Relaxed crystal structures

Ca2CoNbO6 (P21/c), relaxed in r2SCAN+U:
{"group": "P2_1/n", "cell": {"a": 5.351, "b": 5.419, "c": 7.6, "beta": 89.74}, "sites": [["Ca", "4e", 0.9914, 0.0404, 0.2484], ["Co", "2c", 0.5, 0, 0.5], ["Nb", "2b", 0.5, 0, 0], ["O", "4e", 0.0739, 0.4836, 0.2459], ["O", "4e", 0.7144, 0.2921, 0.039], ["O", "4e", 0.706, 0.2853, 0.4623]]}

TeO3 (R-3c), no spin, relaxed in r2SCAN+U:
{"group": "R-3c", "cell": {"a": 4.945, "c": 13.078}, "sites": [["Te", "6b", 0, 0, 0], ["O", "18e", 0.6356, 0, 0.25]]}
